Relaxed structures: amorphous SiO2/HfO2 with an oxide layer of 75% Sn and 25% Dy

Each slab has the added oxide between SiO2 below and HfO2 above. Learned potentials melted, quenched and relaxed it. DFT then relaxed only its middle, for up to 12 steps.

A slab (Dy2Hf24O111Si24Sn6), relaxed in r2SCAN:
167
Lattice="10.5 0 0 0 10.5 0 0 0 29" pbc="T T F"
O 9.89 1.242 5.111
O 2.17 0.05 5.152
O 4.675 0.869 5.177
O 7.197 1.579 5.354
O 4.207 8.718 5.513
O 5.341 3.475 5.632
Si 0.76 0.581 5.804
Si 3.661 10.243 5.782
Si 5.706 1.906 5.897
O 4.379 6.017 5.891
O 2.787 3.875 5.993
Si 8.631 1.666 6.104
Si 4.265 4.461 6.346
Si 4.683 7.5 6.504
O 0.191 9.733 6.511
O 1.183 1.843 6.73
O 8.65 3.185 6.693
O 0.354 4.46 6.662
O 6.298 7.531 6.765
Si 1.56 3.396 6.941
O 8.454 5.859 7.068
O 8.646 0.603 7.347
Si 9.352 4.511 7.297
O 3.704 10.429 7.407
O 5.608 1.663 7.514
O 8.622 8.437 7.649
Si 7.62 7.162 7.652
Si 9.533 9.768 7.653
O 3.813 7.754 7.86
O 4.452 4.374 7.97
Si 4.726 0.668 8.437
O 2.054 3.38 8.486
O 9.582 4.357 8.893
Si 3.209 4.371 9.016
O 10.372 10.009 9.027
O 2.55 5.821 9.06
O 5.789 10.139 9.108
O 7.082 6.98 9.24
Si 3.316 7.223 9.286
O 3.953 1.389 9.664
O 2.144 8.135 9.922
O 10.4 6.462 9.991
O 4.604 6.922 10.221
O 8.214 9.722 10.211
Si 9.992 4.923 10.317
O 3.755 3.923 10.459
Si 9.781 9.917 10.53
Si 6.678 10.091 10.473
Si 6.157 7.226 10.583
Si 0.907 7.476 10.779
Si 3.757 2.352 10.939
O 0.668 4.039 10.986
O 6.614 0.982 11.241
O 6.127 8.747 11.227
O 8.702 4.719 11.257
O 10.447 8.666 11.291
O 10.05 0.673 11.495
O 2.321 2.148 11.662
O 1.56 6.562 11.909
O 6.535 6.403 11.962
O 4.886 2.413 12.065
Si 1.293 3.27 12.259
Si 6.547 1.884 12.638
Sn 7.862 5.125 12.929
Si 9.724 1.202 13.001
O 8.178 1.611 13.074
O 6.615 3.565 13.093
O 0.176 2.516 13.168
O 2.029 4.374 13.223
Dy 4.301 4.348 13.449
Sn 0.99 6.28 13.748
O 5.858 0.937 13.809
O 9.47 6.097 13.804
O 4.233 6.571 13.837
O 1.404 8.22 13.922
Sn 5.887 7.65 14.062
O 10.143 0.098 14.198
O 3.533 2.313 14.242
O 3.468 10.169 14.233
O 7.317 8.967 14.268
Si 4.418 0.935 14.502
O 6.995 6.018 14.549
Sn 1.597 9.876 14.955
O 8.78 4.173 15.422
O 1.229 5.772 15.648
Hf 8.435 9.941 15.644
O 3.933 4.517 15.682
O 8.335 1.457 15.823
Sn 8.647 6.167 15.806
O 5.171 7.995 15.901
Dy 3.229 6.755 15.96
O 4.701 1.241 16.105
O 9.271 8.063 16.109
O 1.748 1.079 16.236
Sn 3.162 2.727 16.188
Si 8.444 2.932 16.383
O 1.897 8.585 16.474
O 7.011 3.213 17.147
O 6.962 9.894 17.114
O 9.995 10.127 17.159
O 7.146 6.235 17.285
O 9.625 2.956 17.604
O 9.713 6.129 17.63
O 1.857 3.22 17.662
Hf 0.284 8.229 17.709
O 4.555 6.366 17.847
Hf 5.833 8.265 17.79
Hf 5.81 1.074 17.917
O 4.553 2.986 17.89
Hf 5.923 4.724 18.037
O 4.609 9.897 18.032
Hf 0.596 1.02 18.101
Hf 0.7 4.833 18.222
O 1.776 6.627 18.202
O 1.407 9.649 18.78
O 7.231 1.499 19.173
O 6.99 7.8 19.337
O 2.175 1.344 19.387
O 7.348 4.643 19.431
Hf 8.443 6.506 19.365
Hf 8.546 2.866 19.46
Hf 3.263 2.988 19.464
Hf 3.337 6.327 19.469
Hf 3.249 10.06 19.48
O 9.948 7.859 19.606
O 2.103 4.653 19.724
O 4.629 1.211 19.809
O 10.023 1.475 19.768
O 4.677 4.717 19.822
O 9.941 4.656 19.801
O 4.154 8.167 19.815
O 3.476 2.935 21.514
O 8.727 2.928 21.51
O 3.468 6.444 21.518
O 8.72 6.438 21.511
O 3.466 9.942 21.515
O 8.717 9.939 21.508
O 0.754 2.936 21.702
O 6.003 2.937 21.702
O 0.747 6.438 21.709
O 5.995 6.439 21.712
O 0.745 9.939 21.709
O 5.994 9.937 21.71
Hf 4.882 1.188 21.997
Hf 10.132 1.188 21.994
Hf 4.886 4.686 21.998
Hf 10.138 4.684 21.993
Hf 4.88 8.19 22.003
Hf 10.132 8.189 21.995
Hf 2.219 2.936 23.096
Hf 7.471 2.933 23.093
Hf 2.217 6.438 23.1
Hf 7.47 6.436 23.096
Hf 2.215 9.939 23.099
Hf 7.467 9.937 23.095
O 1.068 1.192 23.524
O 3.51 1.189 23.471
O 6.32 1.19 23.523
O 8.761 1.183 23.468
O 1.074 4.686 23.522
O 3.514 4.687 23.467
O 6.326 4.684 23.523
O 8.765 4.683 23.461
O 1.068 8.189 23.522
O 3.509 8.194 23.475
O 6.321 8.187 23.525
O 8.761 8.188 23.466

A slab (Dy2Hf24O111Si24Sn6), relaxed in r2SCAN:
167
Lattice="10.5 0 0 0 10.5 0 0 0 29" pbc="T T F"
O 2.688 8.373 5.094
O 5.634 8.903 5.134
O 8.114 7.74 5.191
O 8.917 5.226 5.426
O 0.233 7.231 5.415
O 9.83 2.774 5.638
O 7.098 3.295 5.843
O 2.514 5.866 5.764
Si 4.132 8.754 5.796
O 1.936 1.716 5.914
Si 9.237 6.753 5.854
Si 1.753 7.309 5.941
Si 7.04 8.724 5.938
O 4.581 2.198 6.104
Si 8.638 3.799 6.139
O 4.945 4.82 6.084
O 7.721 10.191 6.157
O 3.812 10.216 6.404
O 10.269 0.332 6.51
Si 0.407 1.832 6.466
Si 5.612 3.394 6.508
Si 3.354 1.25 6.615
Si 3.883 5.871 6.659
O 4.424 7.41 6.684
Si 8.854 0.055 7.27
O 9.16 6.843 7.477
O 6.888 8.104 7.46
O 1.863 7.658 7.561
O 8.757 3.938 7.766
O 0.353 2.418 8.004
O 8.46 1.379 8.12
O 5.71 3.415 8.112
O 3.043 1.366 8.184
O 3.432 5.638 8.214
Si 8.254 7.881 8.331
O 9.001 9.326 8.314
Si 9.342 2.672 8.598
Si 2.546 6.866 8.839
O 1.351 6.073 9.565
Si 2.835 1.816 9.726
Si 5.454 3.289 9.749
O 8.045 7.364 9.824
O 3.359 7.781 9.876
O 3.878 3.012 9.958
O 9.39 2.972 10.161
O 1.471 2.457 10.378
O 6.197 2.023 10.493
O 3.027 0.451 10.556
O 5.836 4.596 10.674
Si 0.211 3.094 11.102
Si 0.946 6.184 11.106
O 10.328 7.305 11.223
Si 8.742 7.644 11.267
O 0.327 4.705 11.453
Si 3.546 7.54 11.484
O 8.686 9.223 11.57
O 4.919 6.777 11.821
O 2.27 6.604 11.953
Si 3.334 0.05 12.101
Si 6.094 1.551 12.076
Si 5.298 5.204 12.12
O 3.457 8.944 12.223
O 4.803 0.639 12.398
O 3.865 4.476 12.441
O 8.099 6.72 12.383
O 7.421 0.734 12.471
O 10.237 2.537 12.531
Si 8.345 10.016 12.925
O 6.014 2.846 13.001
O 2.172 0.543 13.083
Dy 9.003 4.894 13.17
O 6.359 5.258 13.417
O 9.658 0.025 13.767
O 0.465 5.796 13.792
Sn 0.681 1.461 13.942
Sn 2.687 4.623 13.989
O 7.715 9.014 14.052
O 1.656 3.096 14.511
Sn 7.027 7.176 14.719
O 8.349 3.514 14.767
Sn 6.169 3.576 14.839
O 8.695 6.126 14.998
O 5.108 7.382 14.986
O 2.419 6.32 15.123
O 4.29 4.454 15.225
Si 0.738 6.46 15.262
O 0.363 0.918 15.811
O 6.217 1.879 15.911
O 0.394 7.919 15.91
Dy 9.218 9.524 15.869
O 6.664 4.872 16.327
O 0.348 5.241 16.301
Sn 4.13 6.314 16.317
Hf 8.847 4.53 16.443
O 7.438 8.175 16.474
O 3.162 7.706 17.546
O 10.269 3.189 17.599
Sn 0.977 1.315 17.68
Hf 6.59 1.475 17.749
O 10.363 9.925 17.73
O 7.893 10.337 17.734
O 3.304 5.17 17.775
O 7.852 3.199 17.878
O 8.428 5.925 17.93
O 5.55 6.656 17.922
O 2.331 10.317 18.013
O 2.277 2.807 18.054
Hf 1.242 4.627 18.148
Hf 1.278 8.45 18.106
Hf 6.451 8.608 18.212
O 5.333 10.407 18.235
O 5.398 2.939 18.488
Hf 6.478 4.819 18.464
O 0.737 6.56 18.458
O 10.38 1.331 19.439
Hf 3.841 6.645 19.396
Hf 9.124 10.116 19.432
Hf 9.131 3.011 19.497
Hf 3.711 3.289 19.491
Hf 3.726 10.026 19.464
Hf 9.463 6.494 19.551
O 10.354 4.636 19.721
O 4.988 8.345 19.678
O 7.737 8.409 19.734
O 10.261 8.424 19.66
O 5.017 5.015 19.85
O 7.774 1.369 19.892
O 2.447 8.374 19.908
O 3.128 1.382 20.025
O 7.786 4.771 20.018
O 2.431 4.871 19.976
O 3.687 3.117 21.6
O 8.938 3.109 21.602
O 3.693 6.609 21.6
O 8.942 6.612 21.599
O 3.692 10.107 21.603
O 8.941 10.109 21.602
O 1.162 3.11 21.797
O 6.412 3.111 21.796
O 1.168 6.612 21.791
O 6.417 6.612 21.799
O 1.165 10.111 21.797
O 6.415 10.11 21.794
Hf 2.278 1.361 22.086
Hf 7.529 1.361 22.086
Hf 2.281 4.862 22.084
Hf 7.529 4.861 22.085
Hf 2.284 8.362 22.086
Hf 7.534 8.361 22.087
Hf 4.941 3.111 23.183
Hf 10.192 3.109 23.186
Hf 4.946 6.611 23.186
Hf 10.199 6.611 23.181
Hf 4.949 10.109 23.184
Hf 10.196 10.108 23.185
O 0.842 1.36 23.613
O 3.652 1.366 23.555
O 6.092 1.359 23.609
O 8.901 1.361 23.559
O 0.842 4.861 23.607
O 3.649 4.864 23.56
O 6.091 4.859 23.61
O 8.902 4.864 23.556
O 0.849 8.359 23.609
O 3.657 8.36 23.56
O 6.098 8.362 23.611
O 8.908 8.362 23.559

A slab (Dy2Hf24O111Si24Sn6), relaxed in r2SCAN:
167
Lattice="10.5 0 0 0 10.5 0 0 0 29" pbc="T T F"
O 8.064 9.692 5.081
O 6.904 7.275 5.322
O 8.141 2.042 5.522
O 1.685 6.778 5.592
O 9.667 7.594 5.596
O 1.143 9.414 5.585
O 4.306 6.373 5.718
Si 8.178 8.204 5.786
O 1.596 1.596 5.899
O 2.412 4.269 5.96
Si 8.206 0.493 6.075
Si 0.683 7.931 6.12
Si 2.838 5.842 6.245
O 10.346 3.455 6.274
Si 5.647 7.048 6.374
Si 0.858 0.258 6.467
Si 1.409 3.101 6.532
O 9.749 0.4 6.59
Si 8.802 3.103 6.598
O 8.108 4.556 6.773
O 5.395 8.51 7.103
O 6.993 0.261 7.17
O 7.948 8.412 7.406
O 6.148 6.028 7.522
O 0.767 7.976 7.75
O 2.857 6.079 7.839
Si 6.639 9.309 7.839
O 8.52 2.298 7.995
O 1.36 10.481 7.99
O 1.627 2.932 8.12
Si 7.375 5.182 8.091
Si 0.899 9.18 8.841
O 8.498 5.987 8.915
O 6.852 3.969 9.024
O 3.998 4.091 8.992
Si 7.565 2.531 9.298
Si 2.576 3.357 9.327
Si 3.348 5.589 9.304
O 6.323 9.443 9.389
O 6.3 1.553 9.486
O 10.025 9.447 9.725
O 1.969 4.829 9.942
O 1.972 8.757 9.978
O 4.221 0.243 10.332
Si 5.836 0.232 10.254
O 2.547 2.199 10.393
Si 9.058 5.796 10.428
O 4.032 6.576 10.367
O 8.493 2.281 10.586
O 10.031 4.548 10.665
O 9.976 7.078 10.736
Si 9.688 8.611 11.107
Si 3.283 1.1 11.333
O 7.773 5.707 11.383
Si 1.885 9.098 11.569
O 6.421 0.066 11.733
O 8.243 8.751 11.749
O 2.026 0.19 11.807
Sn 1.067 4.379 11.909
Si 4.294 7.242 11.885
O 5.679 8.055 11.921
Si 8.984 2.33 12.127
O 5.776 4.258 12.146
O 3.022 4.04 12.155
O 3.05 8.231 12.239
O 0.386 8.924 12.192
O 0.139 2.63 12.332
Si 6.809 9.142 12.405
O 4.061 1.547 12.639
Si 7.24 4.822 12.635
O 8.961 0.92 12.901
O 8.213 3.541 12.867
Si 4.371 4.487 12.923
O 4.272 6.127 13.047
O 0.988 5.533 13.47
O 7.196 5.723 13.938
Dy 0.349 1.034 13.978
O 6.825 9.229 14.009
O 4.436 3.679 14.317
O 2.384 0.158 14.54
Sn 3.506 1.923 14.505
O 1.657 2.746 14.699
O 6.844 1.598 14.777
Sn 1.338 4.686 15.223
Sn 7.794 10.441 15.351
O 9.554 0.911 15.738
Dy 6.867 6.764 15.72
O 10.057 4.786 15.945
O 8.251 8.573 16.023
Sn 2.263 9.398 16.041
Sn 6.364 2.888 16.122
O 0.542 8.549 16.073
O 4.455 1.699 16.194
O 5.882 4.786 16.267
O 2.913 5.114 16.261
O 3.814 8.28 16.331
O 7.487 0.365 17.345
O 8.048 3.163 17.442
O 8.233 6.385 17.478
Hf 9.555 8.21 17.503
O 2.372 0.186 17.565
Hf 4.308 4.858 17.677
O 5.662 6.76 17.737
Hf 9.309 1.398 17.875
O 0.151 2.985 17.891
Hf 9.596 4.819 17.886
O 0.258 6.562 17.906
O 5.519 2.959 17.979
O 10.184 10.086 18.093
O 5.087 10.065 18.158
Hf 4.083 1.385 18.304
Hf 4.287 8.171 18.287
O 3.092 3.346 18.373
O 3.297 6.268 18.733
O 7.983 8.476 19.009
Hf 7 6.599 19.304
O 2.611 8.575 19.284
Hf 6.808 10.179 19.273
Hf 1.468 2.95 19.44
Hf 6.937 3.182 19.434
Hf 1.319 10.166 19.37
O 8.039 1.405 19.514
O 8.187 4.833 19.513
Hf 1.497 6.765 19.454
O 5.594 4.893 19.732
O 2.681 1.249 19.752
O 0.158 1.38 19.846
O 0.555 4.836 19.769
O 5.497 1.398 19.887
O 0.23 8.343 19.886
O 5.612 8.259 19.898
O 1.45 3.114 21.509
O 6.705 3.111 21.517
O 1.454 6.61 21.509
O 6.705 6.604 21.514
O 1.45 10.107 21.508
O 6.699 10.113 21.515
O 4.175 3.11 21.702
O 9.426 3.114 21.713
O 4.178 6.61 21.71
O 9.427 6.613 21.705
O 4.174 10.113 21.711
O 9.42 10.11 21.7
Hf 0.035 1.36 21.989
Hf 5.29 1.362 22
Hf 0.041 4.864 21.994
Hf 5.292 4.859 21.997
Hf 0.04 8.364 21.99
Hf 5.288 8.361 21.997
Hf 2.702 3.11 23.093
Hf 7.954 3.111 23.103
Hf 2.702 6.609 23.096
Hf 7.955 6.61 23.098
Hf 2.699 10.11 23.095
Hf 7.953 10.109 23.097
O 1.403 1.36 23.461
O 3.844 1.365 23.521
O 6.656 1.364 23.476
O 9.098 1.356 23.517
O 1.404 4.865 23.471
O 3.846 4.856 23.516
O 6.657 4.86 23.475
O 9.1 4.865 23.522
O 1.407 8.362 23.465
O 3.848 8.359 23.521
O 6.659 8.36 23.467
O 9.101 8.363 23.518

A slab (Dy2Hf24O111Si24Sn6), relaxed in r2SCAN:
167
Lattice="10.5 0 0 0 10.5 0 0 0 29" pbc="T T F"
O 3.106 8.949 5.017
O 0.48 10.253 5.046
O 5.95 8.423 5.168
O 4.925 0.256 5.498
O 8.492 9.428 5.605
O 8.967 1.576 5.746
Si 4.584 9.181 5.695
Si 1.683 9.349 5.74
O 7.892 6.78 5.843
Si 9.61 0.079 5.924
Si 7.364 8.308 6.012
O 0.907 7.991 6.133
O 6.48 2.259 6.261
O 8.209 4.13 6.436
O 10.202 5.732 6.556
Si 5.309 1.259 6.702
Si 8.014 2.541 6.668
Si 8.597 5.654 6.787
O 3.987 2.076 7.07
O 2.145 10.183 7.052
Si 0.682 6.831 7.212
O 4.511 8.769 7.289
O 10.131 0.107 7.482
O 2.105 6.207 7.583
O 7.072 8.589 7.596
Si 1.116 0.447 8.045
O 5.833 0.377 7.964
O 1.533 2.036 8.03
O 8.243 2.182 8.24
Si 5.747 9.278 8.234
Si 3.064 2.583 8.268
O 3.358 4.165 8.336
O 8.265 6.064 8.337
O 0.012 7.313 8.616
Si 2.675 5.5 8.903
O 3.677 1.677 9.47
Si 9.093 7.012 9.486
O 1.043 10.39 9.559
Si 8.681 2.352 9.799
O 3.716 6.366 9.756
O 5.67 8.957 9.804
O 9.879 3.441 9.931
O 1.469 5.006 9.856
O 9.18 0.882 10.305
O 7.647 7.227 10.394
O 9.567 8.661 10.431
Si 10.234 10.145 10.509
O 5.424 4.576 10.569
Si 0.143 4.653 10.685
O 9.704 6.008 10.722
O 7.511 2.933 10.787
Si 3.817 1.494 11.041
Si 6.4 8.085 10.96
Si 4.468 5.801 11.089
Si 6.122 3.411 11.46
O 5.214 2.074 11.559
O 2.537 2.371 11.615
O 5.336 7.06 11.638
O 3.461 0.071 11.733
O 0.334 10.201 12.034
O 7.068 8.992 12.129
O 0.508 4.277 12.206
O 3.428 5.29 12.207
Dy 9.15 7.551 12.495
Sn 1.851 0.624 12.802
Sn 2.272 3.852 12.942
O 6.119 4.067 12.954
O 0.148 6.672 13.63
O 1.474 2.22 13.957
O 9.204 9.425 14.007
O 6.489 0.621 14.148
Sn 7.099 9.274 14.111
O 7.678 7.302 14.242
O 3.719 3.524 14.36
Si 5.289 4.123 14.373
O 2.484 10.295 14.507
O 2.398 7.143 14.852
O 5.476 8.425 15
O 5.228 5.575 15.052
Si 0.835 6.719 15.065
Hf 3.504 8.702 15.114
O 6.091 3.04 15.263
Si 6.079 1.441 15.503
Si 9.625 9.175 15.562
Dy 2.622 1.844 15.888
Sn 6.579 6.795 15.888
O 0.119 7.961 15.915
O 0.743 5.375 15.961
O 4.643 0.975 16.05
O 10.451 10.472 16.199
O 8.165 9.168 16.292
O 7.394 1.218 16.495
Sn 9.293 1.71 16.526
O 0.508 2.646 16.479
O 7.687 5.337 16.524
O 3.412 8.791 16.984
Hf 0.579 4.387 17.683
O 6.438 7.946 17.691
O 2.642 3.163 17.786
O 8.976 3.17 17.871
O 2.295 0.632 18.014
O 5.765 3.157 18.199
O 5.617 5.666 18.175
O 9.232 0.648 18.284
Hf 7.459 4.528 18.302
O 2.274 5.58 18.33
O 9.506 5.526 18.421
Hf 7.583 9.584 18.364
Hf 0.522 9.993 18.38
O 5.756 0.093 18.479
Hf 4.076 4.407 18.591
O 9.588 8.602 18.613
Sn 3.869 9.822 18.565
O 1.796 8.719 19.112
O 0.55 3.129 19.541
Hf 5.868 7.103 19.607
Hf 5.855 1.823 19.721
Hf 2.267 2.013 19.653
Hf 9.244 6.975 19.737
O 4.209 8.223 19.686
Hf 9.215 2.067 19.786
Hf 2.398 6.966 19.77
O 7.469 8.336 19.944
O 7.537 3.1 20.002
O 0.567 0.576 20.123
O 3.988 3.06 20.053
O 7.514 5.779 20.076
O 3.904 0.577 20.168
O 7.594 0.58 20.165
O 4.095 5.763 20.22
O 0.567 6.262 20.308
O 2.295 1.75 21.849
O 5.796 1.75 21.853
O 9.296 1.751 21.852
O 2.297 7.002 21.858
O 5.796 6.998 21.855
O 9.3 7.002 21.855
O 2.3 4.475 22.048
O 5.798 4.471 22.049
O 5.8 9.721 22.047
O 9.298 9.723 22.049
O 9.299 4.475 22.052
O 2.299 9.723 22.051
Hf 0.548 0.338 22.334
Hf 4.05 0.336 22.333
Hf 7.55 0.338 22.336
Hf 0.549 5.59 22.34
Hf 4.049 5.589 22.338
Hf 7.549 5.587 22.337
Hf 2.299 3 23.435
Hf 5.798 2.999 23.439
Hf 9.299 3 23.438
Hf 2.298 8.252 23.443
Hf 5.798 8.251 23.439
Hf 9.298 8.251 23.44
O 0.548 1.705 23.805
O 4.048 1.704 23.803
O 7.549 1.704 23.81
O 0.547 6.956 23.814
O 4.05 6.955 23.811
O 7.549 6.955 23.809
O 0.551 4.145 23.862
O 4.048 4.146 23.863
O 7.547 4.145 23.864
O 0.548 9.399 23.862
O 4.05 9.397 23.863
O 7.547 9.396 23.863

A slab (Dy2Hf24O111Si24Sn6), relaxed in r2SCAN:
167
Lattice="10.5 0 0 0 10.5 0 0 0 29" pbc="T T F"
O 5.563 3.87 5.042
O 8.309 4.967 5.056
O 2.836 3.386 5.276
O 0.028 6.51 5.316
O 0.514 9.245 5.431
O 0.252 3.848 5.54
O 1.137 1.319 5.734
Si 7.028 4.199 5.744
Si 9.777 5.136 5.778
O 6.629 0.207 5.936
Si 4.324 3.213 5.918
O 9.182 0.542 5.955
O 4.456 1.588 6.047
O 7.637 2.713 5.952
Si 1.472 2.885 6.013
Si 0.607 7.782 6.146
O 4.326 9.26 6.095
Si 0.201 0.11 6.267
Si 5.103 0.162 6.488
Si 7.81 1.194 6.452
O 2.194 7.564 6.464
O 6.644 5.121 7.039
Si 3.623 8.075 7.035
O 4.559 6.758 7.248
O 4.365 4.037 7.341
O 9.522 5.233 7.365
O 10.154 7.907 7.469
O 1.792 2.909 7.604
Si 5.218 5.362 7.807
O 0.399 10.289 7.888
O 5.194 0.178 8.096
O 7.838 1.337 8.054
O 3.38 8.829 8.46
Si 10.381 8.952 8.701
Si 9.571 4.839 8.914
O 8.39 3.762 9.13
Si 1.416 2.912 9.175
Si 4.363 9.872 9.225
Si 7.803 2.271 9.385
O 0.493 4.214 9.366
O 5.338 5.512 9.401
O 9.056 9.29 9.572
O 0.612 1.633 9.783
O 9.485 6.19 9.795
O 0.823 8.157 9.761
O 3.481 0.417 10.04
O 6.365 2.449 10.117
O 2.755 2.953 10.094
O 5.376 9.091 10.205
O 8.651 1.538 10.517
Si 0.043 7.038 10.684
Si 3.235 1.679 10.995
Si 5.286 5.764 10.998
Si 10.15 1.465 11.097
Si 9.072 9.312 11.214
O 1.148 6.136 11.388
O 6.296 6.985 11.441
O 3.796 6.097 11.508
Si 6.133 8.613 11.54
Si 5.963 2.839 11.656
O 7.546 9.381 11.71
O 10.094 10.457 11.735
O 5.853 4.461 11.753
O 9.661 7.886 11.766
O 4.518 2.133 11.851
O 2.187 1.165 12.112
O 10.424 2.591 12.171
O 9.078 4.978 12.355
Si 2.439 6.194 12.404
O 6.841 2.355 12.909
O 5.283 8.986 12.852
Sn 0.198 4.181 13.237
O 2.138 4.746 13.155
O 2.394 7.477 13.335
Sn 8.129 5.897 13.777
Sn 2.469 1.315 14.018
O 1.058 2.875 14.609
O 7.513 7.485 14.646
Sn 5.491 9.735 14.607
O 3.585 10.233 14.611
O 3.721 2.657 14.757
O 6.984 4.689 14.827
O 9.9 5.385 14.779
Hf 7.109 2.687 14.865
O 1.004 0.313 14.973
Dy 1.977 8.605 15.11
O 6.769 0.576 15.338
O 8.973 2.397 15.287
Sn 2.536 3.987 15.605
O 1.936 5.834 15.597
Hf 0.039 1.632 16.218
O 5.907 8.876 16.304
Sn 0.181 6.026 16.536
O 0.2 8.029 16.482
O 6.046 2.761 16.596
Dy 6.95 6.979 16.739
O 3.275 8.238 16.706
O 1.067 3.213 17.069
O 3.585 3.846 17.329
Hf 6.987 10.41 17.365
O 8.86 5.859 17.455
O 0.865 0.257 17.609
O 8.895 0.869 17.607
Si 5.215 3.715 17.561
O 5.67 5.285 17.631
O 8.122 8.802 17.697
O 4.999 0.103 18.006
O 1.415 5.659 18.134
Hf 10.113 9.043 18.177
Hf 3.966 8.764 18.376
O 5.676 7.652 18.634
Hf 1.782 3.681 18.987
O 1.652 8.795 18.952
O 5.389 3.154 19.077
O 8.576 3.463 19.082
O 2.969 2.021 19.239
Hf 8.824 5.411 19.426
O 10.03 7.375 19.367
Hf 1.614 0.474 19.482
O 6.991 0.675 19.489
Hf 8.915 1.625 19.536
Hf 5.057 5.968 19.544
Hf 4.927 1.307 19.605
O 0.422 2.217 19.557
Hf 1.506 6.85 19.726
O 3.497 7.313 19.752
O 3.247 4.825 20.043
O 10.19 10.26 20.011
O 0.178 4.891 20.135
O 6.928 5.355 20.127
O 3.523 10.199 20.073
O 1.661 0.948 21.703
O 5.166 0.946 21.703
O 8.664 0.95 21.704
O 1.67 6.199 21.717
O 5.169 6.198 21.717
O 8.671 6.203 21.723
O 1.665 3.672 21.908
O 5.168 3.671 21.905
O 8.667 3.675 21.912
O 1.669 8.919 21.9
O 5.168 8.917 21.901
O 8.668 8.921 21.909
Hf 3.417 4.787 22.197
Hf 6.917 4.789 22.202
Hf 10.418 4.79 22.204
Hf 3.418 10.035 22.183
Hf 6.917 10.035 22.187
Hf 10.419 10.037 22.185
Hf 1.664 2.197 23.291
Hf 5.166 2.197 23.29
Hf 8.665 2.197 23.293
Hf 1.671 7.452 23.299
Hf 5.168 7.451 23.299
Hf 8.671 7.454 23.305
O 3.416 0.904 23.655
O 6.914 0.902 23.66
O 10.413 0.902 23.66
O 3.415 3.345 23.721
O 6.914 3.344 23.724
O 10.415 3.344 23.726
O 3.421 6.155 23.672
O 6.918 6.156 23.677
O 10.426 6.156 23.68
O 3.419 8.6 23.719
O 6.917 8.599 23.721
O 10.422 8.6 23.719
